Relaxed structures: Ti2Ir6B

In Ti2Ir6B, one Ti atom in 8 was replaced by Sc, V or Nb. All runs used one cell of 36 atoms, in which the atoms and the lattice relaxed.

Ti2Ir6B (Fm-3m), relaxed in r2SCAN (our DFT code):
{"group": "Fm-3m", "cell": {"a": 7.898}, "sites": [["B", "4a", 0, 0, 0], ["Ir", "24e", 0, 0, 0.2588], ["Ti", "8c", 0.25, 0.25, 0.25]]}

Ti2Ir6B (Fm-3m), relaxed in r2SCAN-L (VASP):
{"group": "Fm-3m", "cell": {"a": 7.95}, "sites": [["B", "4a", 0, 0, 0], ["Ir", "24e", 0, 0, 0.2591], ["Ti", "8c", 0.25, 0.25, 0.25]]}

Ti2Ir6B (Fm-3m), relaxed in HSE06 (our DFT code):
{"group": "Fm-3m", "cell": {"a": 7.862}, "sites": [["B", "4a", 0, 0, 0], ["Ir", "24e", 0, 0, 0.2583], ["Ti", "8c", 0.25, 0.25, 0.25]]}

Sc substituting for Ti in Ti2Ir6B (Fm-3m), 1 in 8, relaxed in r2SCAN (our DFT code):
{"group": "P-43m", "cell": {"a": 7.911}, "sites": [["B", "4e", 0.2519, 0.2519, 0.7481], ["Ir", "12i", 0.0075, 0.249, 0.249], ["Ir", "12i", 0.2464, 0.2464, 0.4901], ["Sc", "1b", 0.5, 0.5, 0.5], ["Ti", "1a", 0, 0, 0], ["Ti", "3c", 0, 0.5, 0.5], ["Ti", "3d", 0, 0, 0.5]]}

Sc substituting for Ti in Ti2Ir6B (Fm-3m), 1 in 8, relaxed in PBEsol (our DFT code):
{"group": "P-43m", "cell": {"a": 7.879}, "sites": [["B", "4e", 0.2518, 0.2518, 0.7482], ["Ir", "12i", 0.0079, 0.249, 0.249], ["Ir", "12i", 0.2465, 0.2465, 0.4898], ["Sc", "1b", 0.5, 0.5, 0.5], ["Ti", "1a", 0, 0, 0], ["Ti", "3c", 0, 0.5, 0.5], ["Ti", "3d", 0, 0, 0.5]]}

Sc substituting for Ti in Ti2Ir6B (Fm-3m), 1 in 8, relaxed in r2SCAN-L (VASP):
{"group": "P-43m", "cell": {"a": 7.964}, "sites": [["B", "4e", 0.2519, 0.2519, 0.7481], ["Ir", "12i", 0.0078, 0.249, 0.249], ["Ir", "12i", 0.2464, 0.2464, 0.4898], ["Sc", "1b", 0.5, 0.5, 0.5], ["Ti", "1a", 0, 0, 0], ["Ti", "3c", 0, 0.5, 0.5], ["Ti", "3d", 0, 0, 0.5]]}

Sc substituting for Ti in Ti2Ir6B (Fm-3m), 1 in 8, relaxed in HSE06 (our DFT code):
{"group": "P-43m", "cell": {"a": 7.876}, "sites": [["B", "4e", 0.2518, 0.2518, 0.7482], ["Ir", "12i", 0.0071, 0.2491, 0.2491], ["Ir", "12i", 0.2462, 0.2462, 0.4906], ["Sc", "1b", 0.5, 0.5, 0.5], ["Ti", "1a", 0, 0, 0], ["Ti", "3c", 0, 0.5, 0.5], ["Ti", "3d", 0, 0, 0.5]]}

V substituting for Ti in Ti2Ir6B (Fm-3m), 1 in 8, relaxed in r2SCAN (our DFT code):
{"group": "P-43m", "cell": {"a": 7.891}, "sites": [["B", "4e", 0.2494, 0.2494, 0.7506], ["Ir", "12i", 0.0093, 0.2505, 0.2505], ["Ir", "12i", 0.2521, 0.2521, 0.4913], ["Ti", "1a", 0, 0, 0], ["Ti", "3c", 0, 0.5, 0.5], ["Ti", "3d", 0, 0, 0.5], ["V", "1b", 0.5, 0.5, 0.5]]}

V substituting for Ti in Ti2Ir6B (Fm-3m), 1 in 8, relaxed in PBEsol (our DFT code):
{"group": "P-43m", "cell": {"a": 7.859}, "sites": [["B", "4e", 0.2494, 0.2494, 0.7506], ["Ir", "12i", 0.0096, 0.2505, 0.2505], ["Ir", "12i", 0.252, 0.252, 0.491], ["Ti", "1a", 0, 0, 0], ["Ti", "3c", 0, 0.5, 0.5], ["Ti", "3d", 0, 0, 0.5], ["V", "1b", 0.5, 0.5, 0.5]]}

V substituting for Ti in Ti2Ir6B (Fm-3m), 1 in 8, relaxed in r2SCAN-L (VASP):
{"group": "P-43m", "cell": {"a": 7.943}, "sites": [["B", "4e", 0.2494, 0.2494, 0.7506], ["Ir", "12i", 0.0095, 0.2505, 0.2505], ["Ir", "12i", 0.252, 0.252, 0.491], ["Ti", "1a", 0, 0, 0], ["Ti", "3c", 0, 0.5, 0.5], ["Ti", "3d", 0, 0, 0.5], ["V", "1b", 0.5, 0.5, 0.5]]}

V substituting for Ti in Ti2Ir6B (Fm-3m), 1 in 8, relaxed in HSE06 (our DFT code):
{"group": "P-43m", "cell": {"a": 7.854}, "sites": [["B", "4e", 0.2495, 0.2495, 0.7505], ["Ir", "12i", 0.0088, 0.2505, 0.2505], ["Ir", "12i", 0.2522, 0.2522, 0.4917], ["Ti", "1a", 0, 0, 0], ["Ti", "3c", 0, 0.5, 0.5], ["Ti", "3d", 0, 0, 0.5], ["V", "1b", 0.5, 0.5, 0.5]]}

Nb substituting for Ti in Ti2Ir6B (Fm-3m), 1 in 8, relaxed in r2SCAN (our DFT code):
{"group": "P-43m", "cell": {"a": 7.909}, "sites": [["B", "4e", 0.2495, 0.2495, 0.7505], ["Ir", "12i", 0.0089, 0.2499, 0.2499], ["Ir", "12i", 0.2498, 0.2498, 0.4912], ["Nb", "1b", 0.5, 0.5, 0.5], ["Ti", "1a", 0, 0, 0], ["Ti", "3c", 0, 0.5, 0.5], ["Ti", "3d", 0, 0, 0.5]]}

Nb substituting for Ti in Ti2Ir6B (Fm-3m), 1 in 8, relaxed in PBEsol (our DFT code):
{"group": "P-43m", "cell": {"a": 7.877}, "sites": [["B", "4e", 0.2496, 0.2496, 0.7504], ["Ir", "12i", 0.0092, 0.2499, 0.2499], ["Ir", "12i", 0.2498, 0.2498, 0.4908], ["Nb", "1b", 0.5, 0.5, 0.5], ["Ti", "1a", 0, 0, 0], ["Ti", "3c", 0, 0.5, 0.5], ["Ti", "3d", 0, 0, 0.5]]}

Nb substituting for Ti in Ti2Ir6B (Fm-3m), 1 in 8, relaxed in r2SCAN-L (VASP):
{"group": "P-43m", "cell": {"a": 7.961}, "sites": [["B", "4e", 0.2495, 0.2495, 0.7505], ["Ir", "12i", 0.0092, 0.25, 0.25], ["Ir", "12i", 0.2499, 0.2499, 0.491], ["Nb", "1b", 0.5, 0.5, 0.5], ["Ti", "1a", 0, 0, 0], ["Ti", "3c", 0, 0.5, 0.5], ["Ti", "3d", 0, 0, 0.5]]}

Nb substituting for Ti in Ti2Ir6B (Fm-3m), 1 in 8, relaxed in HSE06 (our DFT code):
{"group": "P-43m", "cell": {"a": 7.873}, "sites": [["B", "4e", 0.2495, 0.2495, 0.7505], ["Ir", "12i", 0.0085, 0.2499, 0.2499], ["Ir", "12i", 0.25, 0.25, 0.4916], ["Nb", "1b", 0.5, 0.5, 0.5], ["Ti", "1a", 0, 0, 0], ["Ti", "3c", 0, 0.5, 0.5], ["Ti", "3d", 0, 0, 0.5]]}
